Relaxed crystal structures

AlTiS3 (P63/mmc), relaxed in r2SCAN+rVV10:
{"group": "P6_3/mmc", "cell": {"a": 3.511, "c": 36.269}, "sites": [["Al", "4f", "1/3", "2/3", 0.6495], ["Ti", "2a", 0, 0, 0], ["Ti", "2c", "1/3", "2/3", 0.25], ["S", "4e", 0, 0, 0.1221], ["S", "4f", "1/3", "2/3", 0.538], ["S", "4f", "1/3", "2/3", 0.7101]]}

AlTiS3 (I41/amd), relaxed in r2SCAN+rVV10:
{"group": "I4_1/amd", "origin": 2, "cell": {"a": 7.047, "c": 30.467}, "sites": [["Al", "8e", 0, 0.25, 0.2107], ["Al", "8c", 0, 0, 0], ["Ti", "16h", 0, -0.0131, 0.3373], ["S", "16h", 0, -0.0133, 0.2527], ["S", "16h", 0, 0.0072, 0.078], ["S", "16h", 0, 0.0086, 0.4171]]}

AlTiS3 (P-1), relaxed in r2SCAN+rVV10:
{"group": "P-1", "cell": {"a": 7.135, "b": 7.974, "c": 7.996, "alpha": 95.89, "beta": 103, "gamma": 116.42}, "sites": [["Al", "2i", 0.1872, 0.2912, 0.1679], ["Al", "2i", 0.297, 0.6836, 0.8297], ["Ti", "2i", 0.2734, 0.8358, 0.3404], ["Ti", "2i", 0.2744, 0.1773, 0.6665], ["S", "2i", 0.1095, 0.3908, 0.6545], ["S", "2i", 0.1204, 0.0684, 0.3396], ["S", "2i", 0.1287, 0.7532, 0.0058], ["S", "2i", 0.373, 0.2443, 0.9953], ["S", "2i", 0.3729, 0.9151, 0.6628], ["S", "2i", 0.3803, 0.5889, 0.3456]]}

Al2S3 (C2/m), no spin, relaxed in r2SCAN+rVV10:
{"group": "C2/m", "cell": {"a": 15.297, "b": 3.599, "c": 6.967, "beta": 102.94}, "sites": [["Al", "4i", 0.0874, 0, 0.2999], ["Al", "4i", 0.3385, 0, 0.183], ["S", "4i", 0.1725, 0, 0.0647], ["S", "4i", 0.1746, 0, 0.6052], ["S", "4i", 0.4998, 0, 0.2463]]}

AlTiS3 (C2/m), relaxed in r2SCAN+rVV10:
{"group": "C2/m", "cell": {"a": 11.998, "b": 6.911, "c": 17.602, "beta": 90.58}, "sites": [["Al", "2a", 0, 0, 0], ["Al", "2d", 0, 0.5, 0.5], ["Al", "4e", 0.25, 0.25, 0], ["Al", "4i", 0.1657, 0, 0.8266], ["Al", "4i", 0.4977, 0, 0.8682], ["Ti", "4i", 0.1659, 0, 0.3369], ["Ti", "4i", 0.3191, 0, 0.6623], ["Ti", "8j", 0.0733, 0.2231, 0.6635], ["S", "4i", 0.0057, 0, 0.2462], ["S", "4i", 0.1624, 0, 0.5807], ["S", "4i", 0.1677, 0, 0.0683], ["S", "4i", 0.3233, 0, 0.9158], ["S", "4i", 0.3478, 0, 0.4109], ["S", "4i", 0.4958, 0, 0.7421], ["S", "8j", 0.0868, 0.2369, 0.9157], ["S", "8j", 0.0883, 0.2567, 0.4188], ["S", "8j", 0.2414, 0.2433, 0.7472]]}

AlTiS3 (R3m), relaxed in r2SCAN+rVV10:
{"group": "R3m", "cell": {"a": 6.949, "c": 104.078}, "sites": [["S", "9b", 0.5002, 0.4998, 0.9574], ["S", "3a", 0, 0, 0.9573], ["Ti", "3a", 0, 0, 0.303], ["Al", "3a", 0, 0, 0.9787], ["S", "9b", 0.1759, 0.8241, 0.9866], ["S", "3a", 0, 0, 0.654], ["Al", "9b", 0.5046, 0.4954, -0.0007], ["S", "9b", 0.8234, 0.1766, 0.0138], ["S", "3a", 0, 0, 0.3458], ["Al", "3a", 0, 0, 0.0212], ["Al", "3a", 0, 0, 0.6952], ["Al", "3a", 0, 0, 0.368], ["S", "9b", 0.5102, 0.4898, 0.0423], ["S", "3a", 0, 0, 0.0426], ["Al", "9b", 0.842, 0.158, 0.0572], ["S", "9b", 0.1634, 0.8366, 0.0691], ["S", "3a", 0, 0, 0.7347], ["Al", "3a", 0, 0, 0.0816], ["Al", "3a", 0, 0, 0.7568], ["S", "9b", 0.843, 0.157, 0.0972], ["S", "3a", 0, 0, 0.4334], ["Al", "9b", 0.1673, 0.8327, 0.1116], ["S", "9b", 0.492, 0.508, 0.1256], ["S", "3a", 0, 0, 0.123], ["Al", "3a", 0, 0, 0.7998], ["Ti", "3a", 0, 0, 0.4752], ["S", "9b", 0.1664, 0.8336, 0.1542], ["S", "3a", 0, 0, 0.8213], ["Ti", "9b", 0.8361, 0.1639, 0.1684], ["Ti", "3a", 0, 0, 0.5015], ["S", "9b", 0.4989, 0.5011, 0.1818], ["S", "3a", 0, 0, 0.1814], ["Ti", "3a", 0, 0, 0.8605], ["S", "9b", 0.8322, 0.1678, 0.2087], ["S", "3a", 0, 0, 0.5429], ["Ti", "9b", 0.1666, 0.8334, 0.2225], ["Ti", "3a", 0, 0, 0.8892], ["S", "9b", 0.5011, 0.4989, 0.2363], ["S", "3a", 0, 0, 0.2354], ["Ti", "3a", 0, 0, 0.9177], ["S", "9b", 0.8339, 0.1661, 0.2632], ["S", "3a", 0, 0, 0.5969], ["Ti", "9b", 0.4961, 0.5039, 0.2767], ["Ti", "3a", 0, 0, 0.2765]]}

AlTiS3 (R32), relaxed in r2SCAN+rVV10:
{"group": "R32", "cell": {"a": 6.128, "c": 16.372}, "sites": [["Ti", "6c", 0, 0, 0.0894], ["Al", "6c", 0, 0, 0.406], ["S", "9d", 0.3246, 0, 0], ["S", "9e", 0.6919, 0, 0.5]]}

AlTiS3 (R32), no spin, relaxed in r2SCAN+rVV10:
{"group": "R32", "cell": {"a": 6.128, "c": 16.297}, "sites": [["Ti", "6c", 0, 0, 0.0864], ["Al", "6c", 0, 0, 0.4074], ["S", "9d", 0.3252, 0, 0], ["S", "9e", 0.6908, 0, 0.5]]}

AlTiS3 (P-3m1), relaxed in r2SCAN+rVV10:
{"group": "P-3m1", "cell": {"a": 3.57, "c": 18.073}, "sites": [["S", "2d", "1/3", "2/3", 0.0819], ["Ti", "2c", 0, 0, 0.1506], ["S", "2d", "2/3", "1/3", 0.2344], ["Al", "2d", "2/3", "1/3", 0.3541], ["S", "2d", "1/3", "2/3", 0.4097]]}

AlTiS3 (P2/c), relaxed in r2SCAN+rVV10:
{"group": "P2/c", "cell": {"a": 18.045, "b": 3.557, "c": 6.145, "beta": 96.14}, "sites": [["Al", "4g", 0.2015, 0.2463, 0.4892], ["Ti", "2e", 0, 0.7177, 0.25], ["Ti", "2f", 0.5, 0.2501, 0.25], ["S", "4g", 0.0789, 0.2279, 0.4428], ["S", "4g", 0.2553, 0.2537, 0.1724], ["S", "4g", 0.424, 0.2499, 0.5597]]}

AlTiS3 (C2/m), relaxed in r2SCAN+rVV10:
{"group": "C2/m", "cell": {"a": 12.005, "b": 6.962, "c": 34.891, "beta": 96.84}, "sites": [["Al", "4e", 0.25, 0.25, 0], ["S", "4i", 0.8386, 0, 0.0418], ["S", "8j", 0.0999, 0.2625, 0.0404], ["S", "4i", 0.3482, 0, 0.0362], ["Al", "4i", 0.0296, 0, 0.0636], ["Al", "4i", 0.6832, 0, 0.0806], ["Al", "4i", 0.357, 0, 0.0995], ["S", "4i", 0.5431, 0, 0.1252], ["S", "8j", 0.2827, 0.266, 0.1255], ["S", "4i", 0.0394, 0, 0.1305], ["Al", "4i", 0.8807, 0, 0.1687], ["Al", "8j", 0.1376, 0.2572, 0.1684], ["S", "4i", 0.2227, 0, 0.2073], ["S", "8j", 0.987, 0.2361, 0.2075], ["S", "4i", 0.7305, 0, 0.2043], ["Al", "4i", 0.4067, 0, 0.2308], ["Ti", "4i", 0.0827, 0, 0.258], ["S", "4i", 0.9287, 0, 0.2949], ["S", "8j", 0.1787, 0.2505, 0.295], ["S", "4i", 0.4289, 0, 0.2951], ["Ti", "4i", 0.6135, 0, 0.3372], ["Ti", "8j", 0.8586, 0.245, 0.3371], ["Ti", "4i", 0.1101, 0, 0.3377], ["S", "4i", 0.2902, 0, 0.3777], ["S", "8j", 0.0416, 0.2489, 0.3778], ["S", "4i", 0.7908, 0, 0.3765], ["Ti", "4i", 0.4704, 0, 0.4138], ["S", "4i", 0.6515, 0, 0.4584], ["S", "8j", 0.9029, 0.2517, 0.4584], ["S", "4i", 0.1534, 0, 0.4612], ["Ti", "2c", 0, 0, 0.5], ["Ti", "2d", 0, 0.5, 0.5], ["Ti", "4f", 0.25, 0.25, 0.5]]}

AlTiS3 (Cm), relaxed in r2SCAN+rVV10:
{"group": "Cm", "cell": {"a": 12.033, "b": 6.952, "c": 34.722, "beta": 93.19}, "sites": [["S", "2a", 0.4785, 0, 0.8722], ["S", "4b", 0.2285, 0.2493, 0.8721], ["S", "2a", 0.9788, 0, 0.8719], ["Ti", "2a", 0.6512, 0, 0.9089], ["Al", "2a", 0.9893, 0, 0.9359], ["S", "2a", 0.8171, 0, 0.9597], ["S", "4b", 0.0812, 0.2636, 0.9598], ["S", "2a", 0.3271, 0, 0.9621], ["Al", "2a", 0.4949, 0, 0.9978], ["Al", "4b", 0.2518, 0.2432, 0.9978], ["S", "2a", 0.1831, 0, 0.0414], ["S", "4b", 0.9182, 0.2649, 0.0414], ["S", "2a", 0.6725, 0, 0.0376], ["Al", "2a", 0.0101, 0, 0.0636], ["Al", "2a", 0.347, 0, 0.0855], ["Al", "2a", 0.6832, 0, 0.1043], ["S", "2a", 0.51, 0, 0.1271], ["S", "4b", 0.2753, 0.2346, 0.1271], ["S", "2a", 0.0202, 0, 0.1277], ["Al", "2a", 0.1853, 0, 0.1718], ["Al", "4b", 0.9483, 0.237, 0.1718], ["S", "2a", 0.8695, 0, 0.2072], ["S", "4b", 0.1147, 0.2449, 0.2073], ["S", "2a", 0.3658, 0, 0.2042], ["Al", "2a", 0.0389, 0, 0.2451], ["Al", "2a", 0.3763, 0, 0.2707], ["S", "2a", 0.2033, 0, 0.2919], ["S", "4b", 0.9677, 0.2354, 0.2918], ["S", "2a", 0.7142, 0, 0.3004], ["Al", "2a", 0.8858, 0, 0.3351], ["Al", "4b", 0.1368, 0.251, 0.3351], ["S", "2a", 0.5678, 0, 0.3771], ["S", "4b", 0.3059, 0.2619, 0.3771], ["S", "2a", 0.0586, 0, 0.3693], ["Al", "2a", 0.3968, 0, 0.3997], ["Ti", "2a", 0.7345, 0, 0.426], ["S", "2a", 0.9074, 0, 0.463], ["S", "4b", 0.1571, 0.2498, 0.463], ["S", "2a", 0.4072, 0, 0.4644], ["Ti", "2a", 0.2443, 0, 0.5055], ["Ti", "4b", -0.0012, 0.2455, 0.5054], ["Ti", "2a", 0.7476, 0, 0.5051], ["S", "2a", 0.5882, 0, 0.5457], ["S", "4b", 0.3365, 0.2518, 0.546], ["S", "2a", 0.0868, 0, 0.5446], ["Ti", "2a", 0.4264, 0, 0.582], ["S", "2a", 0.2722, 0, 0.6284], ["S", "4b", 0.0189, 0.2546, 0.6262], ["S", "2a", 0.7682, 0, 0.6264], ["Ti", "2a", 0.9381, 0, 0.6662], ["Ti", "4b", 0.1928, 0.263, 0.6676], ["Ti", "2a", 0.4477, 0, 0.669], ["S", "2a", 0.1137, 0, 0.7069], ["S", "4b", 0.8668, 0.2454, 0.709], ["S", "2a", 0.6175, 0, 0.7088], ["Ti", "2a", 0.9594, 0, 0.7531], ["S", "2a", 0.7982, 0, 0.7897], ["S", "4b", 0.549, 0.2489, 0.7893], ["S", "2a", 0.299, 0, 0.7905], ["Ti", "2a", 0.1424, 0, 0.8298], ["Ti", "4b", 0.8866, 0.2562, 0.8301], ["Ti", "2a", 0.6381, 0, 0.8294]]}

AlTiS3 (Cm), relaxed in r2SCAN+rVV10:
{"group": "Cm", "cell": {"a": 12.016, "b": 6.921, "c": 34.685, "beta": 90.21}, "sites": [["S", "2a", 0.495, 0, 0.8732], ["S", "4b", 0.754, 0.2587, 0.8713], ["S", "2a", 0.001, 0, 0.8713], ["Al", "2a", 0.3293, 0, 0.9178], ["Al", "2a", -0.0022, 0, 0.9382], ["S", "2a", 0.1749, 0, 0.9582], ["S", "4b", 0.909, 0.2659, 0.958], ["S", "2a", 0.6646, 0, 0.9595], ["Al", "2a", 0.5146, 0, 0.0024], ["Al", "4b", 0.74, 0.2254, 0.0026], ["S", "2a", 0.8303, 0, 0.0403], ["S", "4b", 0.0827, 0.2523, 0.0401], ["S", "2a", 0.332, 0, 0.0338], ["Al", "2a", 0.6656, 0, 0.0772], ["Al", "2a", 0.3325, 0, 0.0998], ["S", "2a", 0.5078, 0, 0.1234], ["S", "4b", 0.745, 0.2375, 0.1235], ["S", "2a", -0.0008, 0, 0.1322], ["Al", "2a", 0.8327, 0, 0.1662], ["Al", "4b", 0.083, 0.2504, 0.1662], ["S", "2a", 0.1581, 0, 0.2092], ["S", "4b", 0.9209, 0.2375, 0.2092], ["S", "2a", 0.6666, 0, 0.2005], ["Al", "2a", 0.3333, 0, 0.2326], ["Al", "2a", 0.0002, 0, 0.2552], ["S", "2a", 0.835, 0, 0.2921], ["S", "4b", 0.0833, 0.2487, 0.2922], ["S", "2a", 0.3337, 0, 0.2992], ["Al", "2a", 0.1506, 0, 0.3293], ["Al", "4b", 0.926, 0.2249, 0.3292], ["S", "2a", 0.4908, 0, 0.3748], ["S", "4b", 0.7561, 0.2649, 0.3747], ["S", "2a", 0.0011, 0, 0.3727], ["Al", "2a", 0.6676, 0, 0.3944], ["Ti", "2a", 0.3346, 0, 0.4182], ["S", "2a", 0.1685, 0, 0.4595], ["S", "4b", 0.9185, 0.2499, 0.4595], ["S", "2a", 0.6684, 0, 0.4608], ["Ti", "2a", 0.8381, 0, 0.5015], ["Ti", "4b", 0.0843, 0.2463, 0.5015], ["Ti", "2a", 0.3356, 0, 0.5012], ["S", "2a", 0.5006, 0, 0.5424], ["S", "4b", 0.7534, 0.2529, 0.5422], ["S", "2a", 0.0024, 0, 0.541], ["Ti", "2a", 0.6695, 0, 0.5776], ["S", "2a", 0.8362, 0, 0.6226], ["S", "4b", 0.0902, 0.2542, 0.6243], ["S", "2a", 0.3388, 0, 0.6216], ["Ti", "2a", 0.183, 0, 0.6631], ["Ti", "4b", 0.9153, 0.2594, 0.6627], ["Ti", "2a", 0.6766, 0, 0.6653], ["S", "2a", 0.5052, 0, 0.7066], ["S", "4b", 0.7561, 0.2525, 0.7064], ["S", "2a", 0.0083, 0, 0.7048], ["Ti", "4b", 0.9216, 0.2369, 0.7475], ["S", "2a", 0.8301, 0, 0.7892], ["S", "4b", 0.0857, 0.2531, 0.7893], ["S", "2a", 0.3342, 0, 0.7868], ["Ti", "2a", 0.1677, 0, 0.8296], ["Ti", "4b", 0.9203, 0.2558, 0.8303], ["Ti", "2a", 0.6621, 0, 0.8327]]}

AlTiS3 (Fddd), relaxed in r2SCAN+rVV10:
{"group": "Fddd", "origin": 2, "cell": {"a": 10.08, "b": 6.943, "c": 20.695}, "sites": [["Ti", "16g", 0.125, 0.125, 0.0489], ["Al", "16g", 0.125, 0.125, 0.3764], ["S", "16f", 0.125, 0.3849, 0.125], ["S", "32h", 0.1189, 0.3832, 0.4534]]}

GaAlS3 (I41/amd), no spin, relaxed in r2SCAN+rVV10:
{"group": "I4_1/amd", "origin": 2, "cell": {"a": 7.063, "c": 30.327}, "sites": [["Al", "8e", 0, 0.25, 0.2049], ["Al", "8c", 0, 0, 0], ["Ga", "16h", 0, -0.022, 0.3324], ["S", "16h", 0, -0.0087, 0.2495], ["S", "16h", 0, 0.0091, 0.0776], ["S", "16h", 0, 0.0171, 0.4136]]}

GaAlS3 (R3m), no spin, relaxed in r2SCAN+rVV10:
{"group": "R3m", "cell": {"a": 7.03, "c": 105.419}, "sites": [["S", "9b", 0.4983, 0.5017, 0.9574], ["S", "3a", 0, 0, 0.9581], ["Ga", "3a", 0, 0, 0.3012], ["Al", "3a", 0, 0, 0.9789], ["S", "9b", 0.1764, 0.8236, 0.9865], ["S", "3a", 0, 0, 0.6539], ["Al", "9b", 0.5039, 0.4961, -0.0014], ["S", "9b", 0.823, 0.177, 0.013], ["S", "3a", 0, 0, 0.3452], ["Al", "3a", 0, 0, 0.0201], ["Al", "3a", 0, 0, 0.6941], ["Al", "3a", 0, 0, 0.3672], ["S", "9b", 0.5105, 0.4895, 0.0411], ["S", "3a", 0, 0, 0.0412], ["Al", "9b", 0.8422, 0.1578, 0.0558], ["S", "9b", 0.1618, 0.8382, 0.0673], ["S", "3a", 0, 0, 0.7329], ["Al", "3a", 0, 0, 0.08], ["Al", "3a", 0, 0, 0.755], ["S", "9b", 0.8428, 0.1572, 0.095], ["S", "3a", 0, 0, 0.4311], ["Al", "9b", 0.1682, 0.8318, 0.1093], ["S", "9b", 0.4921, 0.5079, 0.1228], ["S", "3a", 0, 0, 0.1202], ["Al", "3a", 0, 0, 0.7972], ["Ga", "3a", 0, 0, 0.4722], ["S", "9b", 0.1738, 0.8262, 0.152], ["S", "3a", 0, 0, 0.8182], ["Ga", "9b", 0.8339, 0.1661, 0.165], ["Ga", "3a", 0, 0, 0.5004], ["S", "9b", 0.5092, 0.4908, 0.178], ["S", "3a", 0, 0, 0.1765], ["Ga", "3a", 0, 0, 0.8602], ["S", "9b", 0.8284, 0.1716, 0.2072], ["S", "3a", 0, 0, 0.5434], ["Ga", "9b", 0.1649, 0.8351, 0.2208], ["Ga", "3a", 0, 0, 0.8872], ["S", "9b", 0.503, 0.497, 0.235], ["S", "3a", 0, 0, 0.2322], ["Ga", "3a", 0, 0, 0.9132], ["S", "9b", 0.8234, 0.1766, 0.2645], ["S", "3a", 0, 0, 0.5993], ["Ga", "9b", 0.4993, 0.5007, 0.2773], ["Ga", "3a", 0, 0, 0.2734]]}

AlTiS3 (I41/amd), relaxed in r2SCAN+U+rVV10:
{"group": "I4_1/amd", "origin": 2, "cell": {"a": 7.126, "c": 30.72}, "sites": [["Al", "8e", 0, 0.25, 0.2077], ["Al", "8c", 0, 0, 0], ["Ti", "16h", 0, -0.0136, 0.3322], ["S", "16h", 0, -0.0108, 0.2505], ["S", "16h", 0, 0.0062, 0.0763], ["S", "16h", 0, 0.0057, 0.4144]]}

AlTiS3 (C2/m), relaxed in r2SCAN+rVV10:
{"group": "C2/m", "cell": {"a": 12.088, "b": 6.974, "c": 17.148, "beta": 89.98}, "sites": [["Al", "4g", 0, 0.2371, 0], ["Al", "4i", 0.084, 0, 0.8298], ["Al", "4i", 0.2464, 0, 0.0044], ["Al", "4i", 0.422, 0, 0.7926], ["Ti", "4i", 0.1013, 0, 0.3449], ["Ti", "4i", 0.2457, 0, 0.4977], ["Ti", "8j", 0.1798, 0.2666, 0.6548], ["S", "4i", 0.0759, 0, 0.0835], ["S", "4i", 0.0871, 0, 0.5874], ["S", "4i", 0.2449, 0, 0.7496], ["S", "4i", 0.2496, 0, 0.2548], ["S", "4i", 0.4137, 0, 0.4171], ["S", "4i", 0.4175, 0, 0.9258], ["S", "8j", 0.0076, 0.2346, 0.7461], ["S", "8j", 0.1576, 0.2601, 0.4223], ["S", "8j", 0.1647, 0.2382, 0.9244]]}

GaAlS3 (C2/m), no spin, relaxed in r2SCAN+rVV10:
{"group": "C2/m", "cell": {"a": 12.179, "b": 6.954, "c": 17.746, "beta": 91.37}, "sites": [["Al", "4g", 0, 0.2369, 0], ["Al", "4i", 0.0825, 0, 0.8345], ["Al", "4i", 0.2454, 0, 0.0052], ["Al", "4i", 0.4078, 0, 0.8013], ["Ga", "4i", 0.0916, 0, 0.3282], ["Ga", "4i", 0.2905, 0, 0.4896], ["Ga", "8j", 0.1579, 0.2643, 0.6599], ["S", "4i", 0.0777, 0, 0.0811], ["S", "4i", 0.0678, 0, 0.6021], ["S", "4i", 0.2355, 0, 0.7552], ["S", "4i", 0.254, 0, 0.2629], ["S", "4i", 0.4383, 0, 0.4125], ["S", "4i", 0.4131, 0, 0.9298], ["S", "8j", 0, 0.2424, 0.7573], ["S", "8j", 0.1849, 0.2439, 0.4196], ["S", "8j", 0.162, 0.2377, 0.9269]]}

GaAlS3 (P-3m1), no spin, relaxed in r2SCAN+rVV10:
{"group": "P-3m1", "cell": {"a": 6.991, "c": 17.405}, "sites": [["Ga", "2d", "1/3", "2/3", 0.1611], ["Ga", "6i", 0.175, 0.825, 0.839], ["Al", "1a", 0, 0, 0], ["Al", "2c", 0, 0, 0.3675], ["Al", "2d", "1/3", "2/3", 0.6734], ["Al", "3f", 0.5, 0, 0.5], ["S", "2c", 0, 0, 0.242], ["S", "2d", "1/3", "2/3", 0.4316], ["S", "2d", "1/3", "2/3", 0.9186], ["S", "6i", 0.1605, 0.8395, 0.0863], ["S", "6i", 0.1757, 0.8243, 0.5848], ["S", "6i", 0.4963, 0.5037, 0.7554]]}

AlTiS3 (C2/m), relaxed in r2SCAN+U+rVV10:
{"group": "C2/m", "cell": {"a": 12.13, "b": 7.021, "c": 17.439, "beta": 89.81}, "sites": [["Al", "4g", 0, 0.2366, 0], ["Al", "4i", 0.0844, 0, 0.8327], ["Al", "4i", 0.2465, 0, 0.0046], ["Al", "4i", 0.4223, 0, 0.7965], ["Ti", "4i", 0.0945, 0, 0.3382], ["Ti", "4i", 0.2468, 0, 0.4979], ["Ti", "8j", 0.1773, 0.2646, 0.6609], ["S", "4i", 0.0751, 0, 0.082], ["S", "4i", 0.0888, 0, 0.5895], ["S", "4i", 0.2458, 0, 0.7538], ["S", "4i", 0.2444, 0, 0.2517], ["S", "4i", 0.4121, 0, 0.4133], ["S", "4i", 0.4178, 0, 0.9275], ["S", "8j", 0.0084, 0.2363, 0.7516], ["S", "8j", 0.1599, 0.2547, 0.421], ["S", "8j", 0.165, 0.237, 0.926]]}
